Relaxed structures from a DFT study of these cases:
- W on Ga's site with added H near the interface of amorphous HfO2 on amorphous InGa3Zn2O8
- W on Ga's site near the interface of amorphous HfO2 on amorphous InGa3Zn2O8

They can include metastable forms and reference structures, such as a clean host or a free molecule. Learned potentials proposed many of the starting structures, and made any amorphous part.

A periodic cell (Ga29HHf40In10O160WZn20, charge +2, net moment 2 μB), relaxed in r2SCAN:
261
Lattice="11 0 0 0 11 0 0 0 25.96" pbc="T T T"
O 6.2 8.495 0.015
Ga 0.834 5.005 0.057
O 0.594 1.421 0.449
Ga 1.774 9.446 0.549
O 4.289 10.962 0.625
O 4.512 5.812 0.73
O 10.224 5.935 0.804
Zn 4.839 1.837 0.936
O 3.353 8.472 0.94
O 0.357 8.24 0.961
In 9.765 2.502 1.085
O 7.766 10.003 1.282
O 1.771 5.736 1.534
Zn 7.347 0.903 1.706
O 7.154 5.847 1.73
Zn 7.011 8.073 1.77
In 9.811 9.893 1.806
Zn 2.59 3.863 1.869
Zn 5.666 4.529 1.881
O 1.061 10.446 1.972
O 3.181 1.988 2.066
O 6.255 2.646 2.143
Ga 4.482 9.802 2.091
Ga 1.417 1.347 2.181
Ga 8.978 5.722 2.212
Ga 0.556 6.926 2.324
O 0.72 3.176 2.428
O 8.864 7.741 2.413
O 9.33 0.959 2.513
In 3.525 6.768 2.48
O 8.998 3.859 2.553
O 5.796 0.094 2.864
O 5.266 8.146 2.854
O 4.009 4.645 3.029
O 1.762 7.896 3.342
O 10.476 5.921 3.453
O 3.353 10.293 3.48
Zn 7.527 3.148 3.56
Zn 4.125 1.123 3.661
Ga 1.522 9.798 3.746
Ga 0.091 4.183 3.864
O 10.293 9.704 3.961
O 1.145 0.84 4.106
Ga 6.699 10.668 4.378
In 9.066 8.06 4.485
In 10.017 0.868 4.561
Ga 3.394 4.389 4.74
O 3.774 6.713 4.664
O 7.096 8.916 4.742
Ga 5.46 7.865 4.771
O 1.585 4.68 4.902
O 3.617 2.4 5.035
O 10.167 3.036 5.018
O 7.985 0.804 5.126
O 6.584 3.811 5.061
O 8.713 6.226 5.431
O 1.641 9.345 5.579
O 5.527 0.384 5.667
Ga 2.679 7.868 5.653
Ga 7.234 5.263 5.877
In 1.957 1.403 6.008
O 6.093 6.679 6.097
O 4.373 8.703 6.084
Zn 5.147 2.931 6.206
O 3.92 4.519 6.536
O 10.055 8.026 6.479
O 10.934 0.573 6.648
Zn 0.143 9.603 6.711
Ga 10.458 3.423 6.781
Ga 7.151 0.716 6.856
Zn 1.764 5.071 6.91
Ga 4.598 10.306 6.863
Zn 4.483 6.285 7.081
O 1.265 3.027 7.23
O 10.736 5.216 7.187
O 2.403 6.931 7.303
H 6.987 7.538 7.257
O 3.035 0.143 7.37
W 9.406 6.584 7.406
O 6.388 2.282 7.533
O 8.018 5.161 7.631
O 8.488 10.76 7.806
O 9.348 2.498 7.872
O 7.656 7.749 7.968
O 6.026 10.481 8.049
Ga 9.963 0.764 8.315
O 0.435 9.766 8.656
Ga 7.503 9.453 8.795
In 7.721 3.445 8.854
Ga 2.24 10.335 8.868
Zn 1.691 2.732 9.041
O 4.53 6.4 9.013
Zn 5.41 1.45 9.081
O 3.783 2.802 9.148
O 10.044 6.865 9.208
Ga 2.639 7.171 9.28
O 3.413 8.976 9.346
Ga 4.166 4.551 9.66
O 2.344 5.343 9.696
O 1.835 0.77 9.895
O 6.099 4.47 9.965
Ga 10.687 8.7 10.019
O 7.059 1.874 10.128
In 6.324 6.598 10.127
O 8.906 9.323 10.137
O 9.884 0.987 10.181
O 6.363 8.811 10.267
O 4.577 0.402 10.411
O 1.263 7.785 10.523
O 8.846 4.057 10.611
Ga 9.527 5.792 10.703
Ga 4.696 9.619 10.651
O 1.201 3.069 10.842
Ga 8.239 0.825 11.058
In 3.291 1.89 11.11
O 8.121 6.85 11.108
Zn 0.503 0.437 11.214
O 3.681 4.069 11.531
Ga 1.816 4.793 11.487
Zn 7.158 3.429 11.666
O 10.939 5.261 11.712
Ga 7.883 8.767 11.66
O 0.079 9.584 11.841
O 5.2 6.623 11.894
In 10.264 3.035 12.059
O 7.529 10.598 12.211
O 4.412 9.236 12.379
O 8.325 2.001 12.536
Ga 1.115 8.009 12.458
Ga 4.833 5.032 12.607
O 2.08 6.333 12.785
O 3.005 1.02 12.926
O 0.129 1.279 12.94
O 6.107 3.864 13.161
Zn 5.686 8.004 13.227
O 1.395 3.787 13.325
O 10.561 7.384 13.376
O 7.583 8.177 13.351
Zn 10.352 10.374 13.468
Zn 3.405 10.197 13.618
O 9.72 4.1 13.832
Hf 0.186 5.494 13.868
O 2.074 8.619 14.032
Hf 7.386 0.805 14.106
Hf 1.798 2.05 14.131
O 4.198 5.244 14.344
Zn 8.956 7.521 14.537
Hf 3.116 6.928 14.686
O 8.861 10.666 14.715
O 5.726 1.874 14.914
O 4.885 7.895 14.972
O 0.324 10.543 15.115
Hf 5.351 3.821 15.211
O 6.103 10.47 15.216
O 8.505 2.107 15.345
O 1.595 5.699 15.336
O 3.054 10.771 15.429
O 3.218 2.781 15.489
O 9.973 5.921 15.586
O 7.076 4.911 15.663
O 0.674 1.963 15.806
Hf 8.925 4.104 15.769
Hf 9.972 0.825 16.077
O 7.98 7.856 16.162
Hf 1.517 9.416 16.179
Hf 4.686 0.65 16.258
Hf 6.17 8.764 16.389
O 2.681 7.674 16.59
O 10.937 8.063 16.763
O 10.934 4.045 16.977
Hf 0.581 6.138 17.04
Hf 1.884 2.986 17.176
O 5.265 4.031 17.209
O 4.77 9.826 17.548
O 9.996 10.387 17.524
O 5.473 7.221 17.62
O 6.035 1.223 17.673
O 8.427 4.292 17.744
Hf 6.791 5.582 17.841
Hf 9.083 8.49 17.786
O 3.506 1.782 17.861
O 9.585 1.855 17.857
O 2.087 10.088 17.922
O 2.13 4.846 17.992
O 7.374 9.628 17.967
Hf 3.657 8.111 18.405
O 1.078 1.81 18.643
O 8.199 6.829 18.72
Hf 5.266 2.812 18.854
Hf 10.076 3.659 18.876
O 10.742 5.768 18.9
O 1.676 7.562 19.035
Hf 10.148 0.474 19.234
Hf 6.526 0.021 19.276
Hf 2.696 0.49 19.333
O 6.161 4.702 19.532
O 3.844 6.425 19.615
O 10.105 8.424 19.574
O 6.958 2.107 19.841
Hf 1.792 5.66 19.9
O 4.665 0.969 20.003
O 3.427 9.46 20.028
O 8.433 10.842 20.116
O 0.806 10.785 20.208
O 0.757 3.945 20.336
O 8.912 4.537 20.311
O 4.149 3.471 20.437
O 9.907 2.109 20.451
Hf 9.439 6.518 20.457
Hf 0.909 8.781 20.51
O 6.179 9.809 20.922
O 2.388 1.585 21.158
Hf 4.733 5.367 21.165
Hf 7.572 3.358 21.272
O 0.388 6.804 21.295
O 8.055 7.732 21.344
Hf 0.603 2.336 21.509
O 2.676 5.658 21.734
Hf 4.409 9.108 21.842
Hf 8.115 9.681 21.806
Hf 4.216 2.053 22.006
O 6.613 4.98 22.038
O 5.272 7.235 21.992
O 10.269 9.477 21.958
O 2.3 8.504 22.078
O 4.275 0.019 22.536
O 6.218 2.221 22.53
O 9.095 5.79 22.549
O 8.704 2.846 22.906
O 4.22 4.02 22.899
Hf 1.659 6.846 23.036
Hf 7.199 6.764 22.955
O 0.555 3.507 23.143
O 0.422 1.006 23.253
O 7.066 8.831 23.438
O 8.659 10.817 23.475
Hf 10.67 10.225 23.73
Hf 9.702 4.367 23.792
O 0.442 8.318 24.027
O 4.18 8.963 24.015
O 3.185 1.792 24.052
Hf 7.126 2.298 24.403
O 0.276 5.883 24.421
O 3.064 6.365 24.425
O 5.751 6.038 24.475
Hf 3.926 10.912 24.55
O 6.09 0.41 24.727
Hf 1.28 2.191 24.694
Hf 4.154 4.542 24.759
O 8.368 6.912 24.784
O 8.055 4.08 24.998
O 1.89 10.444 24.986
Hf 7.483 9.998 25.105
Hf 10.173 7.474 25.338
O 5.456 3.106 25.446
Hf 4.57 7.529 25.364
O 10.702 3.572 25.51
O 9.613 9.519 25.459
O 2.365 3.861 25.649
Zn 7.213 5.623 25.767
O 8.244 1.421 25.895

A periodic cell (Ga29HHf40In10O160WZn20, charge +3, net moment 1 μB), relaxed in r2SCAN:
261
Lattice="11 0 0 0 11 0 0 0 25.96" pbc="T T T"
O 6.194 8.5 0.032
Ga 0.843 5.011 0.061
O 0.59 1.416 0.457
Ga 1.778 9.447 0.556
O 4.29 10.954 0.634
O 4.519 5.814 0.74
O 10.236 5.938 0.818
Zn 4.836 1.829 0.926
O 0.36 8.244 0.994
O 3.35 8.466 0.96
In 9.768 2.502 1.086
O 7.772 9.999 1.299
O 1.779 5.739 1.552
Zn 7.345 0.899 1.704
O 7.161 5.832 1.737
Zn 5.665 4.513 1.848
Zn 7.014 8.068 1.77
In 9.816 9.899 1.805
Zn 2.595 3.854 1.862
O 1.065 10.446 1.988
O 3.185 1.977 2.075
Ga 4.482 9.794 2.094
Ga 1.42 1.347 2.18
O 6.256 2.635 2.152
Ga 8.986 5.725 2.216
Ga 0.568 6.925 2.345
O 0.727 3.168 2.435
O 8.859 7.733 2.428
O 9.335 0.961 2.524
In 3.539 6.75 2.475
O 9.017 3.861 2.571
O 5.8 0.087 2.869
O 5.269 8.139 2.864
O 4.017 4.619 3.027
O 1.767 7.886 3.398
Zn 7.516 3.185 3.542
O 10.482 5.921 3.467
O 3.358 10.289 3.488
Zn 4.133 1.119 3.66
Ga 1.527 9.807 3.755
Ga 0.086 4.176 3.862
O 10.282 9.704 3.97
O 1.143 0.837 4.121
Ga 6.699 10.655 4.378
In 9.064 8.056 4.49
In 10.012 0.862 4.561
Ga 3.396 4.387 4.736
O 3.782 6.681 4.657
Ga 5.46 7.857 4.771
O 7.095 8.908 4.754
O 1.586 4.665 4.902
O 3.608 2.383 5.046
O 10.174 3.019 5.02
O 7.99 0.768 5.141
O 6.587 3.8 5.066
O 8.701 6.223 5.428
Ga 2.653 7.852 5.594
O 1.643 9.358 5.588
O 5.521 0.377 5.659
Ga 7.226 5.258 5.878
In 1.951 1.397 6.007
O 6.085 6.672 6.098
O 4.35 8.693 6.057
Zn 5.143 2.919 6.208
O 3.928 4.509 6.529
O 10.052 8.016 6.477
O 10.934 0.565 6.65
Zn 0.142 9.589 6.713
Ga 10.451 3.41 6.781
Ga 4.587 10.29 6.845
Ga 7.14 0.693 6.858
Zn 1.755 5.068 6.898
Zn 4.46 6.293 7.066
O 1.261 3.013 7.222
O 10.732 5.2 7.181
O 2.392 6.928 7.268
H 6.985 7.522 7.254
O 3.034 0.145 7.355
W 9.403 6.571 7.406
O 6.388 2.266 7.528
O 8.028 5.138 7.618
O 8.485 10.746 7.804
O 9.347 2.483 7.871
O 7.654 7.732 7.965
O 6.023 10.455 8.023
Ga 9.96 0.747 8.312
O 0.432 9.774 8.65
Ga 7.502 9.437 8.789
In 7.72 3.435 8.857
Ga 2.242 10.348 8.865
Zn 1.687 2.76 9.036
O 4.515 6.409 9
Zn 5.403 1.461 9.08
O 3.779 2.809 9.136
O 10.037 6.855 9.198
Ga 2.626 7.169 9.259
O 3.402 8.975 9.32
Ga 4.161 4.559 9.649
O 2.33 5.339 9.668
O 1.812 0.787 9.867
O 6.094 4.477 9.927
Ga 10.69 8.712 10.024
O 7.05 1.87 10.126
In 6.312 6.598 10.12
O 8.905 9.308 10.127
O 9.88 0.97 10.168
O 6.356 8.811 10.251
O 4.53 0.39 10.357
O 1.259 7.781 10.506
O 8.839 4.055 10.607
Ga 4.69 9.616 10.635
Ga 9.518 5.791 10.706
O 1.201 3.076 10.835
Ga 8.24 0.83 11.056
In 3.277 1.897 11.097
O 8.11 6.848 11.095
Zn 0.503 0.446 11.21
O 3.676 4.079 11.513
Ga 1.812 4.802 11.48
Zn 7.178 3.44 11.681
O 10.933 5.26 11.704
Ga 7.881 8.767 11.657
O 0.085 9.586 11.828
O 5.19 6.624 11.883
In 10.274 3.041 12.079
O 7.529 10.598 12.197
O 4.416 9.246 12.364
O 8.335 2.002 12.53
Ga 1.117 8.008 12.453
Ga 4.825 5.034 12.605
O 2.077 6.331 12.771
O 3.006 1.024 12.906
O 0.133 1.275 12.932
O 6.095 3.86 13.149
Zn 5.683 8.006 13.22
O 1.381 3.78 13.32
O 7.582 8.172 13.342
O 10.558 7.387 13.362
Zn 10.356 10.375 13.464
Zn 3.408 10.2 13.612
O 9.708 4.113 13.828
Hf 0.184 5.499 13.868
O 2.078 8.622 14.018
Hf 7.385 0.808 14.11
Hf 1.81 2.047 14.139
O 4.199 5.251 14.339
Zn 8.956 7.524 14.537
Hf 3.117 6.934 14.686
O 8.862 10.669 14.707
O 5.726 1.878 14.921
O 4.885 7.903 14.964
O 0.323 10.544 15.112
Hf 5.347 3.825 15.215
O 6.107 10.472 15.211
O 8.505 2.11 15.341
O 1.594 5.708 15.331
O 3.045 10.797 15.412
O 3.213 2.802 15.484
O 9.973 5.926 15.583
O 7.075 4.911 15.661
O 0.675 1.965 15.804
Hf 8.923 4.107 15.773
Hf 9.972 0.828 16.077
O 7.985 7.863 16.161
Hf 1.516 9.423 16.182
Hf 4.69 0.642 16.264
Hf 6.173 8.764 16.386
O 2.683 7.683 16.585
O 10.94 8.069 16.764
O 10.934 4.051 16.976
Hf 0.581 6.143 17.041
Hf 1.883 2.993 17.178
O 5.263 4.036 17.211
O 4.762 9.825 17.529
O 9.996 10.392 17.525
O 5.473 7.224 17.615
O 6.037 1.224 17.679
O 8.428 4.298 17.747
Hf 6.791 5.586 17.844
Hf 9.083 8.497 17.79
O 3.507 1.786 17.858
O 9.588 1.862 17.856
O 2.087 10.101 17.919
O 2.13 4.854 17.992
O 7.37 9.632 17.971
Hf 3.659 8.114 18.404
O 1.079 1.819 18.649
O 8.2 6.835 18.724
Hf 5.268 2.816 18.855
Hf 10.078 3.665 18.878
O 10.743 5.773 18.902
O 1.679 7.569 19.037
Hf 10.153 0.482 19.234
Hf 6.534 0.029 19.284
Hf 2.697 0.497 19.334
O 6.162 4.707 19.534
O 3.847 6.429 19.616
O 10.106 8.428 19.578
O 6.959 2.113 19.849
Hf 1.795 5.665 19.902
O 4.667 0.974 20.008
O 3.437 9.465 20.025
O 8.44 10.845 20.123
O 0.808 10.789 20.209
O 0.76 3.952 20.343
O 8.914 4.542 20.316
O 4.151 3.475 20.439
O 9.909 2.115 20.455
Hf 9.44 6.523 20.459
Hf 0.908 8.786 20.512
O 6.184 9.816 20.929
O 2.39 1.587 21.165
Hf 4.737 5.371 21.163
Hf 7.578 3.362 21.278
O 0.39 6.809 21.302
O 8.059 7.737 21.353
Hf 0.606 2.342 21.51
O 2.681 5.666 21.738
Hf 4.412 9.111 21.84
Hf 8.119 9.686 21.812
Hf 4.222 2.054 22.003
O 6.614 4.984 22.043
O 5.276 7.239 21.998
O 10.273 9.479 21.969
O 2.301 8.51 22.081
O 4.279 0.021 22.543
O 6.222 2.225 22.544
O 9.096 5.792 22.561
O 8.707 2.846 22.917
O 4.221 4.019 22.901
Hf 7.201 6.767 22.957
Hf 1.662 6.853 23.035
O 0.563 3.507 23.154
O 0.429 1.007 23.261
O 7.064 8.835 23.447
O 8.663 10.816 23.491
Hf 10.674 10.228 23.738
Hf 9.71 4.368 23.797
O 0.451 8.325 24.047
O 4.179 8.964 24.022
O 3.192 1.798 24.069
Hf 7.133 2.303 24.409
O 0.28 5.888 24.431
O 3.063 6.362 24.437
O 5.752 6.04 24.484
Hf 3.932 10.915 24.553
O 6.096 0.414 24.747
Hf 1.283 2.189 24.698
Hf 4.153 4.542 24.754
O 8.372 6.928 24.799
O 8.064 4.082 25.01
O 1.898 10.451 25.002
Hf 7.486 9.993 25.11
Hf 4.57 7.53 25.362
Hf 10.18 7.476 25.352
O 5.461 3.117 25.468
O 10.711 3.576 25.521
O 9.622 9.526 25.483
O 2.371 3.861 25.669
Zn 7.222 5.629 25.767
O 8.248 1.428 25.913

A periodic cell (Ga29HHf40In10O160WZn20, charge +4), relaxed in r2SCAN:
261
Lattice="11 0 0 0 11 0 0 0 25.96" pbc="T T T"
Ga 0.804 5.001 0.104
O 0.579 1.403 0.488
Ga 1.803 9.462 0.58
O 4.322 10.97 0.627
O 4.506 5.83 0.716
O 0.5 8.171 0.833
Zn 4.786 1.869 0.903
O 10.188 5.946 0.909
O 3.4 8.499 0.961
In 9.773 2.493 1.12
O 7.678 10.058 1.239
Zn 7.264 0.927 1.623
O 1.763 5.692 1.577
O 7.207 5.933 1.65
Zn 7.09 8.061 1.741
In 9.771 9.959 1.7
Zn 5.705 4.593 1.843
Zn 2.597 3.842 1.888
O 0.965 10.387 2.035
O 3.148 1.957 2.063
O 6.223 2.661 2.06
Ga 4.51 9.8 2.094
Ga 1.39 1.311 2.219
Ga 0.49 6.922 2.269
O 9.093 8.014 2.322
Ga 8.913 5.631 2.439
O 0.719 3.145 2.483
In 3.494 6.777 2.454
O 9.356 0.89 2.561
O 8.94 3.761 2.569
O 5.781 0.132 2.895
O 5.297 8.141 2.864
O 4.048 4.625 3.007
O 1.717 7.888 3.301
Zn 7.464 3.024 3.521
O 10.559 5.897 3.521
O 3.345 10.284 3.464
Zn 4.104 1.125 3.644
Ga 1.553 9.735 3.802
Ga 0.208 4.191 3.926
O 1.155 0.8 4.14
O 8.13 6.148 4.176
In 9.068 7.99 4.43
Ga 6.741 10.674 4.353
O 10.32 9.678 4.479
In 10.031 0.88 4.604
O 3.721 6.618 4.639
Ga 5.56 7.861 4.733
O 7.158 8.946 4.745
Ga 3.49 4.547 4.753
O 3.623 2.37 5.045
O 6.525 3.686 5
O 1.661 4.626 5.013
O 7.997 0.824 5.144
O 10.241 3.067 5.078
Ga 7.236 5.271 5.468
O 5.58 0.253 5.714
Ga 2.733 7.767 5.71
O 1.708 9.241 5.65
In 1.985 1.423 5.994
O 6.131 6.613 5.952
O 4.428 8.594 6.083
Zn 5.152 2.86 6.168
Zn 0.003 9.514 6.474
O 4.011 4.508 6.572
O 9.623 7.806 6.649
O 0 0.591 6.66
Ga 10.501 3.446 6.835
Ga 7.162 0.567 6.855
H 8.884 8.382 6.91
Ga 4.631 10.185 6.892
Zn 1.919 4.983 6.998
Zn 4.695 6.264 7.113
O 8.044 5.041 7.158
O 3.088 0.121 7.309
O 1.294 3.043 7.303
O 10.654 5.31 7.256
O 2.468 6.848 7.354
O 6.365 2.142 7.495
O 8.537 10.588 7.771
O 9.368 2.47 7.871
W 9.248 6.206 8.128
O 6.063 10.366 8.114
Ga 9.99 0.694 8.253
O 7.785 7.462 8.399
O 0.409 9.726 8.521
In 7.643 3.409 8.608
Ga 2.229 10.21 8.702
Ga 7.527 9.324 8.904
Zn 1.839 2.521 9.028
O 4.616 6.316 9.043
Zn 5.449 1.326 9.082
O 3.89 2.699 9.156
O 3.557 8.977 9.171
Ga 2.766 7.112 9.262
O 8.914 5.029 9.479
O 10.259 7.104 9.467
Ga 4.217 4.466 9.638
O 2.405 5.26 9.694
O 1.998 0.588 9.853
O 6.203 4.384 9.899
O 7.219 1.815 10.009
O 9.999 0.938 10.108
Ga 10.792 8.87 10.065
In 6.435 6.542 10.16
O 8.911 9.421 10.283
O 6.381 8.772 10.381
O 1.51 7.903 10.463
O 4.811 0.4 10.609
Ga 4.683 9.585 10.62
O 1.396 2.831 10.855
Ga 8.37 0.719 11.009
Zn 0.638 0.431 11.167
In 3.361 1.77 11.184
Ga 9.803 6.264 11.189
O 8.128 6.88 11.318
Ga 1.86 4.592 11.436
Zn 6.89 3.128 11.486
O 3.762 3.953 11.521
O 10.888 4.844 11.504
Ga 7.863 8.763 11.816
O 5.21 6.569 11.866
O 0.201 9.555 11.856
In 10.283 2.94 12.18
Ga 1.311 7.91 12.334
O 4.261 9.084 12.304
O 7.572 10.625 12.283
O 8.354 2.065 12.359
Ga 4.781 5.013 12.613
O 2.137 6.136 12.727
O 10.602 7.086 12.735
O 2.85 0.826 12.926
O 0.008 1.14 12.852
O 6.222 3.947 12.993
Zn 5.614 7.956 13.207
O 1.337 3.606 13.334
O 7.518 8.161 13.531
Zn 10.411 10.309 13.493
Zn 3.428 10.078 13.637
O 9.742 4.126 13.823
Hf 0.291 5.413 13.825
O 1.989 8.442 14.031
Hf 7.353 0.735 14.14
Hf 1.594 1.791 14.17
O 4.333 5.18 14.416
Zn 8.361 6.857 14.701
O 8.94 10.663 14.719
O 5.673 1.961 14.792
Hf 3.158 6.866 14.76
O 4.872 7.909 14.988
Hf 5.825 3.957 15.074
O 0.578 10.862 15.064
O 6.096 10.558 15.229
O 8.4 2.122 15.316
O 7.454 5.073 15.37
O 1.643 5.601 15.355
O 2.983 2.325 15.544
O 10.079 5.966 15.466
O 3.25 10.478 15.486
O 0.277 2.315 15.68
Hf 9.225 3.994 15.842
Hf 9.924 0.868 16.088
Hf 4.566 0.878 16.198
Hf 1.511 9.463 16.209
O 7.787 7.649 16.383
Hf 6.118 8.868 16.465
O 2.62 7.656 16.605
O 10.922 8.117 16.703
O 5.507 4.1 17.033
O 10.963 4.195 17.075
Hf 0.679 6.246 17.077
Hf 1.812 3.046 17.152
O 10.144 10.427 17.485
O 5.98 1.317 17.586
O 5.386 7.306 17.64
O 8.439 4.416 17.669
O 9.51 1.934 17.829
Hf 6.867 5.785 17.828
Hf 9.111 8.527 17.779
O 7.478 9.767 17.831
O 4.869 9.907 17.774
O 3.512 1.954 17.912
O 2.143 10.125 17.903
O 2.181 4.88 18.015
O 1.038 1.813 18.506
Hf 3.625 8.179 18.46
Hf 5.298 2.955 18.778
O 8.211 6.937 18.818
Hf 10.042 3.74 18.929
O 10.736 5.845 18.905
O 1.625 7.602 18.992
Hf 6.436 0.06 19.185
Hf 10.099 0.516 19.221
Hf 2.707 0.566 19.331
O 6.074 4.902 19.425
O 10.113 8.514 19.546
O 3.788 6.542 19.676
O 6.931 2.209 19.78
Hf 1.772 5.705 19.927
O 4.663 1.016 19.985
O 3.304 9.525 20.077
O 8.371 10.895 20.064
O 0.785 10.876 20.172
O 0.726 3.965 20.318
O 8.853 4.605 20.286
O 9.894 2.157 20.435
O 4.208 3.518 20.415
Hf 9.456 6.574 20.497
Hf 0.928 8.863 20.523
O 6.136 9.817 20.841
O 2.382 1.669 21.117
Hf 4.732 5.41 21.155
Hf 7.587 3.352 21.297
O 0.399 6.868 21.285
O 8.078 7.779 21.369
Hf 0.584 2.352 21.537
O 2.646 5.662 21.749
Hf 8.063 9.728 21.762
Hf 4.397 9.137 21.861
O 10.263 9.556 21.901
Hf 4.234 2.091 21.981
O 6.623 4.998 21.985
O 5.266 7.259 21.995
O 2.29 8.529 22.11
O 4.279 0.055 22.529
O 6.237 2.236 22.518
O 9.108 5.79 22.538
O 8.738 2.837 22.899
O 4.229 4.04 22.879
Hf 7.182 6.788 22.945
Hf 1.64 6.869 23.056
O 0.569 3.516 23.159
O 0.428 1.01 23.255
O 6.983 8.87 23.379
O 8.636 10.808 23.459
Hf 10.632 10.235 23.706
Hf 9.712 4.379 23.799
O 3.177 1.817 24.047
O 0.358 8.321 23.975
O 4.175 8.994 24.019
Hf 7.128 2.316 24.412
O 3.055 6.386 24.424
O 0.261 5.889 24.465
O 5.744 6.043 24.453
Hf 3.928 10.942 24.553
O 6.1 0.432 24.724
Hf 1.28 2.185 24.724
Hf 4.135 4.553 24.745
O 8.358 6.978 24.74
O 8.042 4.111 24.952
O 1.911 10.48 25.029
Hf 7.447 9.979 25.071
O 5.442 3.117 25.417
Hf 4.575 7.537 25.353
Hf 10.166 7.477 25.366
O 10.693 3.566 25.53
O 9.599 9.544 25.476
O 2.352 3.86 25.657
Zn 7.248 5.666 25.727
O 8.266 1.471 25.903
O 6.224 8.462 25.952
